Relaxed surfaces of Pd3Ge (Pnma)

Miller indices refer to the conventional cell with roughly a = 5.8 Å, b = 7.8 Å, c = 5.3 Å. A slab's termination, or an adsorbate's site, needn't be the most stable one. Unless it was free, the lattice is the bulk crystal's, which may come from another functional.

A (011) slab (12 Ge and 36 Pd atoms), relaxed in r2SCAN:
48
Lattice="5.7758 0 0 0 9.4487 0 0 0 26.0724" pbc="T T F"
Pd 2.918 3.324 7.316
Pd 5.746 8.048 7.316
Pd 4.739 1.207 7.489
Ge 0.546 3.029 7.538
Pd 3.925 5.931 7.489
Ge 2.342 7.753 7.538
Pd 1.803 0.763 7.898
Pd 1.085 5.488 7.898
Pd 4.755 3.883 9.234
Pd 3.908 8.607 9.234
Ge 3.387 1.683 9.554
Ge 5.277 6.407 9.554
Pd 1.798 3.509 9.837
Pd 1.09 8.233 9.837
Pd 0.007 1.354 10.085
Pd 2.881 6.078 10.085
Pd 2.904 0.312 11.569
Pd 5.76 5.036 11.569
Pd 3.962 2.891 11.82
Pd 4.702 7.616 11.82
Ge 2.357 4.716 12.056
Ge 0.531 9.44 12.056
Pd 1.078 2.503 12.394
Pd 1.81 7.227 12.394
Pd 4.697 0.829 13.679
Pd 3.966 5.553 13.679
Ge 5.245 3.339 14.016
Ge 3.419 8.064 14.016
Pd 1.814 0.44 14.252
Pd 1.074 5.164 14.252
Pd 2.872 3.019 14.504
Pd 0.016 7.743 14.504
Pd 5.769 1.977 15.988
Pd 2.895 6.701 15.988
Pd 4.686 4.547 16.235
Pd 3.978 9.271 16.235
Ge 2.389 1.649 16.519
Ge 0.499 6.373 16.519
Pd 1.867 4.172 16.838
Pd 1.021 8.897 16.838
Pd 3.973 2.568 18.175
Pd 4.691 7.292 18.175
Ge 5.23 0.302 18.535
Ge 3.434 5.027 18.535
Pd 1.037 2.124 18.584
Pd 1.851 6.849 18.584
Pd 2.858 0.007 18.756
Pd 0.03 4.732 18.756

A (011) slab (12 Ge and 36 Pd atoms), relaxed in r2SCAN:
48
Lattice="5.7758 0 0 0 9.4487 0 0 0 26.3063" pbc="T T F"
Pd 4.661 3.982 7.306
Pd 4.003 8.707 7.306
Ge 3.37 1.726 7.481
Ge 5.293 6.45 7.481
Pd 1.796 3.571 7.744
Pd 1.092 8.295 7.744
Pd 5.77 1.438 7.91
Pd 2.894 6.162 7.91
Pd 2.873 0.354 9.49
Pd 0.015 5.079 9.49
Pd 3.987 2.921 9.748
Pd 4.676 7.645 9.748
Ge 0.486 0.045 9.877
Ge 2.401 4.769 9.877
Pd 1.092 2.534 10.287
Pd 1.796 7.259 10.287
Pd 4.682 0.819 11.582
Pd 3.981 5.544 11.582
Ge 5.286 3.318 11.965
Ge 3.378 8.042 11.965
Pd 1.791 0.437 12.124
Pd 1.097 5.162 12.124
Pd 2.897 3.019 12.382
Pd 5.766 7.743 12.382
Pd 0.009 1.923 13.924
Pd 2.879 6.648 13.924
Pd 4.679 4.505 14.183
Pd 3.985 9.229 14.183
Ge 2.398 1.624 14.341
Ge 0.49 6.349 14.341
Pd 1.795 4.123 14.725
Pd 1.093 8.847 14.725
Pd 3.98 2.408 16.02
Pd 4.684 7.132 16.02
Ge 5.289 0.173 16.429
Ge 3.374 4.897 16.429
Pd 1.099 2.021 16.558
Pd 1.789 6.746 16.558
Pd 5.761 4.588 16.816
Pd 2.903 9.312 16.816
Pd 2.882 3.505 18.396
Pd 0.006 8.229 18.396
Pd 4.684 1.371 18.562
Pd 3.98 6.095 18.562
Ge 0.482 3.217 18.825
Ge 2.406 7.941 18.825
Pd 1.773 0.96 19
Pd 1.115 5.684 19

A (110) slab (12 Ge and 36 Pd atoms), relaxed in r2SCAN:
48
Lattice="5.4237 0 0 0 9.6551 0 0 0 26.819" pbc="T T F"
Ge 2.572 1.651 7.296
Pd 1.085 9.284 7.389
Pd 4.987 1.947 7.61
Pd 1.675 3.893 7.64
Pd 2.285 6.755 7.731
Pd 4.356 4.814 7.799
Ge 5.259 7.053 7.846
Pd 3.77 9.122 8.076
Ge 0.092 3.382 9.521
Pd 1.645 1.289 9.551
Pd 1.024 5.617 9.887
Pd 0.393 8.438 9.9
Pd 3.119 3.642 9.98
Pd 3.758 6.536 10.031
Ge 2.806 8.765 10.315
Pd 4.369 1.178 10.418
Pd 0.999 3.016 11.775
Ge 2.589 5.098 11.86
Pd 1.665 7.344 12.166
Pd 2.299 0.539 12.277
Pd 4.999 5.378 12.269
Pd 4.396 8.247 12.314
Ge 5.317 0.831 12.633
Pd 3.735 2.91 12.731
Pd 1.689 4.71 14.088
Ge 0.106 6.79 14.186
Pd 3.125 7.082 14.542
Pd 1.027 9.029 14.505
Pd 0.424 2.243 14.55
Pd 3.759 0.277 14.653
Ge 2.835 2.523 14.959
Pd 4.425 4.604 15.044
Pd 1.055 6.442 16.401
Ge 2.618 8.511 16.504
Pd 1.665 1.084 16.788
Pd 2.305 3.979 16.839
Pd 4.4 2.004 16.932
Pd 5.03 8.838 16.919
Ge 5.332 4.238 17.298
Pd 3.779 6.332 17.268
Pd 1.654 8.154 18.743
Ge 0.164 0.568 18.973
Pd 1.068 2.807 19.02
Pd 3.139 0.866 19.088
Pd 3.749 3.728 19.179
Pd 0.437 5.674 19.209
Pd 4.339 7.992 19.43
Ge 2.852 5.97 19.523

A (100) slab (8 Ge and 24 Pd atoms), relaxed in r2SCAN:
32
Lattice="5.4237 0 0 0 7.737 0 0 0 25.826" pbc="T T F"
Pd 2.125 1.934 7.433
Ge 5.121 1.934 7.635
Pd 0.899 4.168 8.388
Pd 0.899 7.438 8.388
Pd 3.683 0.323 8.964
Pd 3.683 3.545 8.964
Ge 2.526 5.803 9.236
Pd 0.398 1.934 10.028
Pd 4.861 5.803 10.022
Ge 2.799 1.934 10.572
Pd 1.691 4.258 11.075
Pd 1.691 7.347 11.075
Pd 4.401 0.336 11.843
Pd 4.401 3.532 11.843
Ge 0.111 5.803 12.376
Pd 2.285 1.934 12.936
Pd 3.139 5.803 12.89
Ge 5.313 1.934 13.45
Pd 1.022 4.205 13.983
Pd 1.022 7.401 13.983
Pd 3.733 0.39 14.751
Pd 3.733 3.479 14.751
Ge 2.625 5.803 15.254
Pd 0.562 1.934 15.804
Pd 5.026 5.803 15.798
Ge 2.898 1.934 16.59
Pd 1.741 4.192 16.862
Pd 1.741 7.414 16.862
Pd 4.524 0.299 17.438
Pd 4.524 3.569 17.438
Ge 0.303 5.803 18.191
Pd 3.298 5.803 18.393

A (111) slab (12 Ge and 36 Pd atoms), relaxed in r2SCAN:
48
Lattice="7.9232 0 0 3.7127 8.6887 0 0 0 24.5389" pbc="T T F"
Pd 0.809 0.951 7.373
Pd 6.312 4.61 7.472
Pd 4.348 6.884 7.724
Ge 6.767 2.314 8.014
Ge 2.696 2.173 8.217
Pd 7.93 6.678 8.314
Pd 10.121 8.493 8.349
Pd 8.852 3.835 8.547
Pd 3.864 4.284 8.788
Ge 10.148 6.06 8.971
Pd 4.772 1.69 9.362
Ge 5.827 6.059 9.398
Pd 6.237 8.613 9.37
Pd 8.077 1.454 9.954
Pd 6.452 3.819 10.216
Pd 3.801 7.364 10.43
Pd 2.508 2.713 10.768
Pd 8.784 7.964 10.752
Pd 8.84 5.2 10.959
Pd 4.141 4.87 11.551
Ge 3.06 0.516 11.688
Pd 6.426 6.654 11.666
Ge 6.884 0.476 11.846
Pd 5.057 2.079 12.122
Pd 8.073 2.705 12.417
Ge 6.245 4.307 12.693
Ge 2.146 4.268 12.851
Pd 10.416 6.818 12.873
Pd 4.778 8.602 12.987
Pd 8.002 8.272 13.58
Pd 2.698 2.07 13.771
Pd 8.058 5.509 13.787
Pd 5.118 6.108 14.109
Pd 6.677 0.965 14.323
Pd 5.052 3.329 14.585
Ge 11.015 7.413 15.141
Pd 8.357 3.094 15.177
Pd 2.682 4.86 15.169
Ge 6.694 7.413 15.568
Pd 1.342 0.5 15.751
Pd 4.277 0.949 15.991
Pd 6.721 4.979 16.19
Pd 8.912 6.795 16.225
Ge 2.51 2.61 16.322
Ge 6.362 2.469 16.525
Pd 4.571 6.588 16.815
Pd 6.817 0.174 17.067
Pd 4.397 3.832 17.165

A (031) slab (20 Ge and 60 Pd atoms), relaxed in r2SCAN:
80
Lattice="5.7758 0 0 0 18.0169 0 0 0 24.8575" pbc="T T F"
Ge 3.324 7.653 7.229
Ge 5.34 16.661 7.229
Pd 4.64 3.323 7.483
Pd 5.698 7.033 7.481
Pd 4.024 12.331 7.483
Pd 2.966 16.041 7.481
Pd 1.798 2.757 7.69
Pd 1.09 11.765 7.69
Pd 4.013 0.609 7.927
Pd 4.65 9.617 7.927
Pd 2.924 5.418 8.103
Pd 5.74 14.427 8.103
Pd 1.194 0.077 8.25
Ge 0.56 4.828 8.297
Pd 1.694 9.085 8.25
Ge 2.328 13.837 8.297
Ge 3.389 2.576 9.475
Ge 5.275 11.585 9.475
Pd 0.002 2.099 9.723
Pd 3.946 7.463 9.702
Pd 2.886 11.108 9.723
Pd 4.717 16.471 9.702
Pd 1.089 6.823 9.965
Pd 1.799 15.832 9.965
Pd 4.718 4.733 10.195
Pd 3.946 13.741 10.195
Pd 2.922 0.4 10.507
Pd 1.814 4.124 10.507
Pd 5.742 9.409 10.507
Pd 1.074 13.133 10.507
Ge 2.35 8.946 10.746
Ge 0.538 17.955 10.746
Ge 5.263 6.692 11.799
Ge 3.401 15.7 11.799
Pd 3.951 2.555 11.985
Pd 4.713 11.564 11.985
Pd 2.882 6.228 12.056
Pd 0.006 15.237 12.056
Pd 1.084 1.933 12.274
Pd 1.804 10.941 12.274
Pd 3.972 8.823 12.584
Pd 4.692 17.831 12.584
Pd 5.77 4.527 12.802
Pd 2.893 13.536 12.802
Pd 1.063 8.2 12.872
Pd 1.825 17.208 12.872
Ge 2.375 4.064 13.059
Ge 0.513 13.072 13.059
Ge 5.238 1.809 14.112
Ge 3.426 10.817 14.112
Pd 2.854 1.347 14.351
Pd 4.702 6.631 14.351
Pd 0.034 10.355 14.351
Pd 3.962 15.639 14.351
Pd 1.83 6.023 14.662
Pd 1.058 15.031 14.662
Pd 3.977 3.932 14.892
Pd 4.687 12.941 14.892
Pd 2.89 8.656 15.134
Pd 5.774 17.664 15.134
Pd 1.059 3.293 15.156
Pd 1.829 12.301 15.156
Ge 0.501 8.179 15.383
Ge 2.387 17.188 15.383
Pd 4.581 1.67 16.608
Ge 3.448 5.927 16.56
Pd 4.082 10.679 16.608
Ge 5.216 14.936 16.56
Pd 0.036 5.337 16.755
Pd 2.852 14.346 16.755
Pd 1.762 1.138 16.931
Pd 1.126 10.147 16.931
Pd 4.686 7.999 17.167
Pd 3.978 17.007 17.167
Pd 2.81 3.722 17.377
Pd 1.752 7.433 17.374
Pd 0.078 12.731 17.377
Pd 1.136 16.441 17.374
Ge 0.436 3.102 17.628
Ge 2.452 12.111 17.628

A (021) slab (16 Ge and 48 Pd atoms), relaxed in r2SCAN:
64
Lattice="5.7758 0 0 0 13.3239 0 0 0 26.7307" pbc="T T F"
Pd 4.653 12.769 7.334
Pd 1.763 12.236 7.614
Pd 2.889 1.531 7.746
Ge 0.538 1.121 7.856
Ge 5.345 8.096 7.871
Pd 2.975 7.522 8.238
Pd 4.017 10.15 8.227
Pd 1.199 9.685 8.63
Pd 3.965 3.847 8.765
Pd 1.036 3.313 9.039
Pd 5.715 6.026 9.1
Ge 2.313 5.484 9.385
Ge 3.364 12.348 9.392
Pd 4.727 1.281 9.74
Pd 5.758 11.916 9.74
Pd 1.787 0.712 10.158
Pd 4.723 8.333 10.34
Pd 1.789 7.757 10.706
Pd 2.932 10.394 10.805
Ge 5.226 3.504 10.901
Ge 0.55 9.975 11.109
Pd 2.835 3.08 11.229
Pd 3.924 5.742 11.264
Pd 1.031 5.194 11.651
Pd 3.979 12.779 11.875
Pd 0.007 1.549 12.311
Pd 1.103 12.224 12.27
Ge 3.388 7.965 12.536
Ge 2.385 1.127 12.638
Pd 5.767 7.529 12.874
Pd 4.699 10.167 12.936
Pd 1.805 9.631 13.345
Pd 4.693 3.886 13.386
Pd 1.812 3.35 13.795
Pd 2.879 5.988 13.857
Ge 5.273 12.39 14.092
Ge 0.5 5.552 14.195
Pd 2.895 11.968 14.42
Pd 3.991 1.293 14.461
Pd 1.091 0.738 14.855
Pd 3.919 8.323 15.08
Pd 1.036 7.775 15.467
Pd 5.723 10.437 15.502
Ge 3.438 3.542 15.622
Ge 2.338 10.013 15.83
Pd 0.044 3.123 15.926
Pd 4.677 5.76 16.024
Pd 1.835 5.184 16.391
Pd 4.675 12.805 16.572
Pd 2.871 1.601 16.991
Pd 1.839 12.236 16.991
Ge 0.476 1.169 17.338
Ge 5.201 8.033 17.345
Pd 2.827 7.491 17.631
Pd 3.924 10.204 17.692
Pd 1.077 9.67 17.966
Pd 4.087 3.832 18.1
Pd 1.129 3.367 18.503
Pd 0.087 5.995 18.492
Ge 2.457 5.421 18.859
Ge 3.426 12.396 18.874
Pd 0.002 11.986 18.984
Pd 4.651 1.281 19.117
Pd 1.766 0.748 19.397
